Relaxed surfaces of HoNbB4 (Pbam)

Miller indices refer to the conventional cell with roughly a = 6.0 Å, b = 11.7 Å, c = 3.7 Å. A slab's termination, or an adsorbate's site, needn't be the most stable one. Unless it was free, the lattice is the bulk crystal's, which may come from another functional.

A (211) slab (64 B, 16 Ho and 16 Nb atoms), relaxed in RPBE:
96
Lattice="9.5094 0 0 2.7462 12.1803 0 0 0 23.4548" pbc="T T F"
B 0.046 0.033 7.944
Nb 2.388 0.415 7.918
B 3.861 5.98 7.895
Nb 6.074 6.583 7.86
B 8.143 7.758 7.949
B 4.423 1.551 8.028
B 8.395 6.115 8.005
B 7.409 12.064 7.997
Ho 7.213 1.18 8.079
Ho 10.987 7.241 8.052
B 3.426 9.191 8.208
B 9.309 3.203 8.334
Ho 2.521 3.509 8.524
B 4.191 7.734 8.557
Ho 6.281 9.674 8.556
Nb 10.92 10.374 8.554
B 3.775 10.824 8.642
B 0.518 1.67 8.657
Nb 7.224 4.226 8.665
B 4.911 4.748 8.721
B 8.971 9.059 8.74
B 5.255 2.88 8.836
B 9.473 4.89 8.758
B 8.615 11.055 8.756
B 5.519 7.446 10.003
B 4.85 11.551 10.042
B 1.843 1.252 10.061
B 10.654 5.442 10.099
B 5.874 5.663 10.056
Nb 3.485 6.096 10.117
B 9.668 11.726 10.141
B 10.247 8.748 10.218
Nb 12.065 12.171 10.215
B 6.567 2.695 10.354
Ho 8.256 6.826 10.427
Ho 4.501 0.755 10.469
B 10.963 7.189 10.791
Ho 3.516 9.182 10.833
B 7.304 1.156 10.906
Ho 9.276 3.051 10.886
Nb 8.244 9.944 10.893
B 10.626 10.388 10.946
Nb 4.579 3.832 10.952
B 6.888 4.493 11.014
B 2.177 4.275 11.072
B 6.227 8.663 11.1
B 5.92 10.565 11.108
B 2.561 2.48 11.177
B 2.727 6.983 12.278
B 11.623 11.078 12.347
B 8.57 0.8 12.355
B 7.909 4.971 12.441
B 3.11 5.188 12.383
Nb 10.218 5.631 12.502
B 7.493 8.307 12.548
B 6.918 11.256 12.509
Ho 1.771 0.281 12.622
Ho 5.521 6.412 12.569
Nb 9.299 11.699 12.562
B 3.834 2.274 12.664
Ho 6.541 2.638 13.028
Ho 10.296 8.708 12.985
B 8.23 6.769 13.101
B 4.55 0.716 13.237
Nb 5.478 9.472 13.24
Nb 1.802 3.368 13.338
B 7.875 9.918 13.313
B 8.923 3.8 13.398
B 4.143 4.021 13.355
B 3.445 8.211 13.394
B 3.184 10.093 13.413
B 9.278 2.018 13.451
B 9.542 6.583 14.619
B 5.826 0.404 14.715
B 5.324 4.574 14.697
B 9.886 4.716 14.734
B 8.928 10.589 14.699
Nb 7.573 5.237 14.789
B 4.769 7.793 14.798
B 4.259 10.82 14.813
B 1.097 1.729 14.898
Ho 2.767 5.955 14.931
Nb 6.624 11.269 14.901
Ho 11.262 11.969 14.899
B 5.488 6.261 15.121
B 1.862 0.272 15.247
Ho 3.81 2.222 15.403
B 6.402 3.348 15.45
B 10.374 7.912 15.427
Ho 7.584 8.283 15.375
B 6.654 1.705 15.506
Nb 2.9 9.048 15.537
B 5.242 9.431 15.511
B 10.134 9.58 15.458
Nb 8.723 2.881 15.595
B 1.427 3.484 15.56

A (211) slab with N added as an adsorbate (64 B, 16 Ho, 1 N and 16 Nb atoms), relaxed in RPBE with the first 48 atoms held:
97
Lattice="9.5094 0 0 2.7462 12.1803 0 0 0 23.4548" pbc="T T F"
B 3.861 5.98 6.645
Nb 6.074 6.583 6.61
B 0.046 0.033 6.694
Nb 2.388 0.415 6.668
B 8.143 7.758 6.699
B 7.409 12.064 6.747
Ho 7.213 1.18 6.829
B 4.423 1.551 6.778
B 8.395 6.115 6.755
Ho 10.987 7.241 6.802
B 3.426 9.191 6.958
B 9.309 3.203 7.084
Ho 2.521 3.509 7.274
B 4.191 7.734 7.307
Ho 6.281 9.674 7.306
Nb 10.92 10.374 7.304
B 0.518 1.67 7.407
Nb 7.224 4.226 7.415
B 3.775 10.824 7.392
B 4.911 4.748 7.471
B 9.473 4.89 7.508
B 8.971 9.059 7.49
B 8.615 11.055 7.506
B 5.255 2.88 7.586
B 1.843 1.252 8.811
B 10.654 5.442 8.849
B 5.874 5.663 8.806
B 5.519 7.446 8.753
B 4.85 11.551 8.792
Nb 3.485 6.096 8.867
B 9.668 11.726 8.891
B 10.247 8.748 8.968
Nb 12.065 12.171 8.965
B 6.567 2.695 9.104
Ho 4.501 0.755 9.219
Ho 8.256 6.826 9.177
B 10.963 7.189 9.541
Ho 9.276 3.051 9.636
Ho 3.516 9.182 9.583
Nb 8.244 9.944 9.643
B 7.304 1.156 9.656
Nb 4.579 3.832 9.702
B 10.626 10.388 9.696
B 2.177 4.275 9.822
B 6.888 4.493 9.764
B 6.227 8.663 9.85
B 2.561 2.48 9.927
B 5.92 10.565 9.858
B 2.73 6.983 11.026
B 8.571 0.809 11.103
B 3.115 5.19 11.13
B 11.623 11.08 11.095
B 7.922 4.974 11.185
Nb 10.227 5.628 11.231
B 7.498 8.303 11.307
B 6.915 11.257 11.26
Nb 9.303 11.704 11.302
Ho 1.773 0.286 11.372
B 3.836 2.276 11.409
Ho 5.515 6.391 11.365
Ho 10.298 8.71 11.726
Ho 6.55 2.642 11.774
B 8.233 6.756 11.867
B 4.551 0.718 11.986
Nb 5.49 9.455 12.005
Nb 1.804 3.374 12.085
B 4.165 4.019 12.088
B 3.443 8.211 12.144
B 7.875 9.931 12.07
B 9.275 2.031 12.2
B 8.917 3.808 12.154
B 3.185 10.097 12.153
B 9.568 6.594 13.315
B 5.818 0.409 13.453
B 5.258 4.519 13.457
B 9.873 4.726 13.483
B 4.666 7.826 13.544
B 8.919 10.631 13.451
B 4.249 10.834 13.538
Nb 7.565 5.278 13.631
Ho 11.253 11.995 13.64
B 1.076 1.744 13.656
Ho 2.74 5.963 13.676
Nb 6.595 11.274 13.659
B 1.842 0.285 13.988
B 5.409 6.23 14.113
B 6.64 1.716 14.247
Ho 3.823 2.245 14.154
B 6.325 3.34 14.202
B 10.378 7.938 14.158
Ho 7.664 8.33 14.231
B 10.12 9.605 14.196
B 1.406 3.49 14.298
Nb 2.889 9.072 14.293
B 5.22 9.419 14.261
Nb 8.701 2.892 14.359
N 6.585 6.455 14.911

A (211) slab with N added as an adsorbate (64 B, 16 Ho, 1 N and 16 Nb atoms), relaxed in RPBE with the first 48 atoms held:
97
Lattice="9.5094 0 0 2.7462 12.1803 0 0 0 23.4548" pbc="T T F"
B 3.861 5.98 6.645
Nb 6.074 6.583 6.61
B 0.046 0.033 6.694
Nb 2.388 0.415 6.668
B 8.143 7.758 6.699
B 7.409 12.064 6.747
Ho 7.213 1.18 6.829
B 4.423 1.551 6.778
B 8.395 6.115 6.755
Ho 10.987 7.241 6.802
B 3.426 9.191 6.958
B 9.309 3.203 7.084
Ho 2.521 3.509 7.274
B 4.191 7.734 7.307
Ho 6.281 9.674 7.306
Nb 10.92 10.374 7.304
B 0.518 1.67 7.407
Nb 7.224 4.226 7.415
B 3.775 10.824 7.392
B 4.911 4.748 7.471
B 9.473 4.89 7.508
B 8.971 9.059 7.49
B 8.615 11.055 7.506
B 5.255 2.88 7.586
B 1.843 1.252 8.811
B 10.654 5.442 8.849
B 5.874 5.663 8.806
B 5.519 7.446 8.753
B 4.85 11.551 8.792
Nb 3.485 6.096 8.867
B 9.668 11.726 8.891
B 10.247 8.748 8.968
Nb 12.065 12.171 8.965
B 6.567 2.695 9.104
Ho 4.501 0.755 9.219
Ho 8.256 6.826 9.177
B 10.963 7.189 9.541
Ho 9.276 3.051 9.636
Ho 3.516 9.182 9.583
Nb 8.244 9.944 9.643
B 7.304 1.156 9.656
Nb 4.579 3.832 9.702
B 10.626 10.388 9.696
B 2.177 4.275 9.822
B 6.888 4.493 9.764
B 6.227 8.663 9.85
B 2.561 2.48 9.927
B 5.92 10.565 9.858
B 2.723 6.992 11.019
B 8.566 0.81 11.084
B 3.108 5.189 11.123
B 11.624 11.078 11.092
B 7.915 4.972 11.172
Nb 10.227 5.626 11.267
Ho 5.512 6.422 11.3
B 7.488 8.31 11.29
B 6.917 11.254 11.254
Nb 9.306 11.695 11.3
Ho 1.779 0.286 11.37
B 3.828 2.273 11.418
Ho 10.293 8.71 11.733
Ho 6.558 2.633 11.763
B 8.224 6.773 11.843
B 4.554 0.705 11.98
Nb 5.476 9.477 11.983
B 8.918 3.803 12.148
B 4.175 4.03 12.077
B 3.434 8.233 12.129
B 7.87 9.919 12.061
B 9.263 2.02 12.187
Nb 1.828 3.393 12.199
B 3.182 10.096 12.154
B 5.353 4.577 13.342
B 9.504 6.596 13.348
B 8.912 10.591 13.445
B 5.827 0.379 13.453
B 9.77 4.761 13.469
Nb 7.53 5.246 13.532
B 4.762 7.803 13.538
B 0.945 1.614 13.573
B 4.249 10.801 13.554
Ho 11.24 11.935 13.638
Ho 2.777 5.983 13.7
Nb 6.594 11.26 13.654
B 5.513 6.291 13.831
B 1.816 0.26 13.985
Ho 7.569 8.285 14.122
B 6.615 1.695 14.246
Ho 3.885 2.19 14.155
B 6.383 3.347 14.171
B 10.354 7.911 14.174
B 10.112 9.575 14.205
Nb 8.682 2.847 14.304
Nb 2.882 9.049 14.285
B 5.227 9.422 14.258
B 1.271 3.631 14.555
N 2.588 3.945 14.728

A (041) slab (64 B, 16 Ho and 16 Nb atoms), relaxed in RPBE:
96
Lattice="6.1805 0 0 0 18.7553 0 0 0 23.3895" pbc="T T F"
Nb 5.379 1.519 7.857
B 3.849 8.52 7.901
Nb 3.891 10.896 7.857
B 5.421 17.898 7.901
B 0.052 3.705 7.971
B 4.534 3.687 7.958
Ho 5.412 6.409 8.031
B 3.038 13.083 7.971
B 4.736 13.065 7.958
Ho 3.858 15.787 8.031
B 0.798 8.713 8.223
B 2.292 18.09 8.223
Ho 2.292 2.2 8.534
Nb 2.278 6.884 8.535
Ho 0.798 11.577 8.534
Nb 0.813 16.261 8.535
B 5.396 9.237 8.572
B 2.36 9.295 8.64
B 3.875 18.615 8.572
B 0.73 18.673 8.64
B 1.24 4.741 8.744
B 3.331 4.701 8.733
B 1.85 14.119 8.744
B 5.94 14.078 8.733
B 0.14 1.095 10.02
B 4.398 1.088 9.973
B 2.951 10.472 10.02
B 4.873 10.465 9.973
B 3.824 5.844 10.103
B 5.447 15.221 10.103
B 0.816 5.973 10.24
Nb 3.912 8.279 10.177
B 2.274 15.351 10.24
Nb 5.359 17.657 10.177
Ho 5.415 3.658 10.412
Ho 3.856 13.036 10.412
B 5.37 6.462 10.825
Ho 0.797 8.766 10.821
B 3.901 15.839 10.825
Ho 2.293 18.144 10.821
Nb 2.285 4.169 10.873
B 2.377 6.593 10.93
Nb 0.805 13.547 10.873
B 0.713 15.971 10.93
B 1.275 1.997 11.103
B 3.259 1.971 11.064
B 6.011 11.349 11.064
B 1.815 11.374 11.103
B 2.921 7.692 12.325
B 4.905 7.666 12.286
B 4.366 17.044 12.286
B 0.169 17.069 12.325
B 3.803 3.07 12.459
Nb 3.896 5.494 12.516
B 5.468 12.448 12.459
Nb 5.375 14.871 12.516
Ho 5.383 0.897 12.568
B 0.811 3.201 12.565
Ho 3.888 10.274 12.568
B 2.279 12.579 12.565
Ho 0.766 6.004 12.978
Ho 2.325 15.382 12.978
B 5.365 3.69 13.15
B 3.906 13.068 13.15
Nb 2.269 1.384 13.212
Nb 0.821 10.761 13.212
B 2.357 3.819 13.287
B 0.734 13.197 13.287
B 1.782 8.575 13.416
B 6.041 8.568 13.369
B 3.23 17.946 13.369
B 1.308 17.953 13.416
B 4.94 4.922 14.646
B 4.33 14.299 14.646
B 3.821 0.368 14.749
B 2.85 4.962 14.656
B 5.45 9.746 14.749
B 0.24 14.34 14.656
B 0.785 0.425 14.817
B 2.305 9.803 14.817
Nb 3.903 2.779 14.855
Ho 3.889 7.463 14.856
Nb 5.368 12.157 14.855
Ho 5.382 16.841 14.856
B 5.382 0.95 15.166
B 3.888 10.328 15.166
Ho 0.768 3.253 15.358
B 1.646 5.976 15.432
B 6.129 5.958 15.418
Ho 2.322 12.631 15.358
B 3.142 15.335 15.418
B 1.444 15.353 15.432
B 2.331 1.143 15.489
Nb 0.801 8.144 15.532
B 0.759 10.52 15.489
Nb 2.289 17.522 15.532

A (041) slab with N added as an adsorbate (64 B, 16 Ho, 1 N and 16 Nb atoms), relaxed in RPBE with the first 48 atoms held:
97
Lattice="6.1805 0 0 0 18.7553 0 0 0 23.3895" pbc="T T F"
Nb 5.379 1.519 6.607
Nb 3.891 10.896 6.607
B 0.052 3.705 6.721
B 4.534 3.687 6.708
B 3.849 8.52 6.651
B 3.038 13.083 6.721
B 4.736 13.065 6.708
B 5.421 17.898 6.651
Ho 5.412 6.409 6.781
Ho 3.858 15.787 6.781
B 0.798 8.713 6.973
B 2.292 18.09 6.973
Ho 2.292 2.2 7.284
Nb 2.278 6.884 7.285
B 5.396 9.237 7.322
Ho 0.798 11.577 7.284
Nb 0.813 16.261 7.285
B 3.875 18.615 7.322
B 2.36 9.295 7.39
B 0.73 18.673 7.39
B 1.24 4.741 7.494
B 3.331 4.701 7.483
B 1.85 14.119 7.494
B 5.94 14.078 7.483
B 4.398 1.088 8.723
B 4.873 10.465 8.723
B 0.14 1.095 8.77
B 2.951 10.472 8.77
B 3.824 5.844 8.853
Nb 3.912 8.279 8.927
B 5.447 15.221 8.853
Nb 5.359 17.657 8.927
B 0.816 5.973 8.99
B 2.274 15.351 8.99
Ho 5.415 3.658 9.162
Ho 3.856 13.036 9.162
Nb 2.285 4.169 9.623
B 5.37 6.462 9.575
Ho 0.797 8.766 9.571
Nb 0.805 13.547 9.623
B 3.901 15.839 9.575
Ho 2.293 18.144 9.571
B 2.377 6.593 9.68
B 0.713 15.971 9.68
B 3.259 1.971 9.814
B 6.011 11.349 9.814
B 1.275 1.997 9.853
B 1.815 11.374 9.853
B 4.899 7.663 11.029
B 4.363 17.051 11.033
B 2.925 7.686 11.071
B 0.173 17.072 11.075
B 3.801 3.067 11.209
B 5.473 12.449 11.227
Nb 5.376 14.884 11.247
Ho 5.383 0.897 11.315
B 0.809 3.199 11.314
Nb 3.892 5.492 11.261
Ho 3.885 10.278 11.348
B 2.286 12.589 11.324
Ho 0.76 6 11.723
Ho 2.321 15.387 11.724
B 5.361 3.687 11.899
B 3.916 13.074 11.918
Nb 2.267 1.382 11.959
B 2.355 3.813 12.036
Nb 0.841 10.771 11.968
B 0.732 13.201 12.043
B 1.787 8.574 12.148
B 6.027 8.564 12.11
B 3.229 17.95 12.115
B 1.309 17.956 12.161
B 4.319 14.326 13.341
B 2.847 4.949 13.404
B 4.938 4.911 13.383
B 0.223 14.345 13.397
B 3.822 0.366 13.483
B 2.273 9.722 13.53
B 5.473 9.706 13.469
B 0.781 0.423 13.56
Nb 3.9 2.769 13.609
Ho 3.865 7.435 13.621
Ho 5.377 16.84 13.602
Nb 5.333 12.182 13.725
B 5.38 0.947 13.91
Ho 0.767 3.25 14.109
B 3.87 10.244 14.1
B 2.326 1.145 14.234
B 6.126 5.925 14.17
B 1.641 5.956 14.182
B 0.772 10.473 14.225
Ho 2.291 12.731 14.209
B 1.436 15.376 14.173
B 3.135 15.353 14.154
Nb 0.772 8.13 14.252
Nb 2.29 17.533 14.286
N 3.962 11.395 14.954

A (041) slab with N added as an adsorbate (64 B, 16 Ho, 1 N and 16 Nb atoms), relaxed in RPBE with the first 48 atoms held:
97
Lattice="6.1805 0 0 0 18.7553 0 0 0 23.3895" pbc="T T F"
Nb 5.379 1.519 6.607
Nb 3.891 10.896 6.607
B 0.052 3.705 6.721
B 4.534 3.687 6.708
B 3.849 8.52 6.651
B 3.038 13.083 6.721
B 4.736 13.065 6.708
B 5.421 17.898 6.651
Ho 5.412 6.409 6.781
Ho 3.858 15.787 6.781
B 0.798 8.713 6.973
B 2.292 18.09 6.973
Ho 2.292 2.2 7.284
Nb 2.278 6.884 7.285
B 5.396 9.237 7.322
Ho 0.798 11.577 7.284
Nb 0.813 16.261 7.285
B 3.875 18.615 7.322
B 2.36 9.295 7.39
B 0.73 18.673 7.39
B 1.24 4.741 7.494
B 3.331 4.701 7.483
B 1.85 14.119 7.494
B 5.94 14.078 7.483
B 4.398 1.088 8.723
B 4.873 10.465 8.723
B 0.14 1.095 8.77
B 2.951 10.472 8.77
B 3.824 5.844 8.853
Nb 3.912 8.279 8.927
B 5.447 15.221 8.853
Nb 5.359 17.657 8.927
B 0.816 5.973 8.99
B 2.274 15.351 8.99
Ho 5.415 3.658 9.162
Ho 3.856 13.036 9.162
Nb 2.285 4.169 9.623
B 5.37 6.462 9.575
Ho 0.797 8.766 9.571
Nb 0.805 13.547 9.623
B 3.901 15.839 9.575
Ho 2.293 18.144 9.571
B 2.377 6.593 9.68
B 0.713 15.971 9.68
B 3.259 1.971 9.814
B 6.011 11.349 9.814
B 1.275 1.997 9.853
B 1.815 11.374 9.853
B 4.904 7.661 11.037
B 4.348 17.049 11.019
B 2.921 7.686 11.076
B 0.181 17.073 11.052
B 3.799 3.071 11.205
B 5.471 12.443 11.211
Nb 5.369 14.892 11.222
Ho 5.377 0.903 11.309
B 0.812 3.198 11.309
Nb 3.895 5.49 11.266
Ho 3.889 10.265 11.319
B 2.279 12.582 11.334
Ho 0.766 6 11.727
Ho 2.305 15.38 11.814
B 5.365 3.683 11.904
B 3.91 13.062 11.908
Nb 2.263 1.378 11.977
B 2.354 3.811 12.034
Nb 0.816 10.746 11.97
B 0.734 13.195 12.046
B 6.041 8.553 12.12
B 1.32 17.945 12.138
B 3.223 17.952 12.098
B 1.779 8.56 12.168
B 4.473 14.251 13.341
B 4.951 4.913 13.383
B 2.84 4.961 13.396
B 0.072 14.305 13.365
B 3.82 0.388 13.522
B 5.452 9.702 13.503
Ho 5.373 16.961 13.517
B 0.777 0.436 13.575
Nb 3.895 2.794 13.601
Ho 3.887 7.445 13.606
B 2.304 9.772 13.566
Nb 5.373 12.079 13.626
B 5.385 0.987 13.908
B 3.884 10.301 13.917
Ho 0.762 3.231 14.1
Ho 2.342 12.585 14.092
B 6.127 5.947 14.166
B 1.643 5.961 14.18
Nb 2.264 17.524 14.245
B 2.361 1.058 14.294
Nb 0.802 8.119 14.291
B 0.77 10.496 14.251
B 3.584 15.294 14.344
B 0.957 15.364 14.388
N 2.276 15.157 14.736
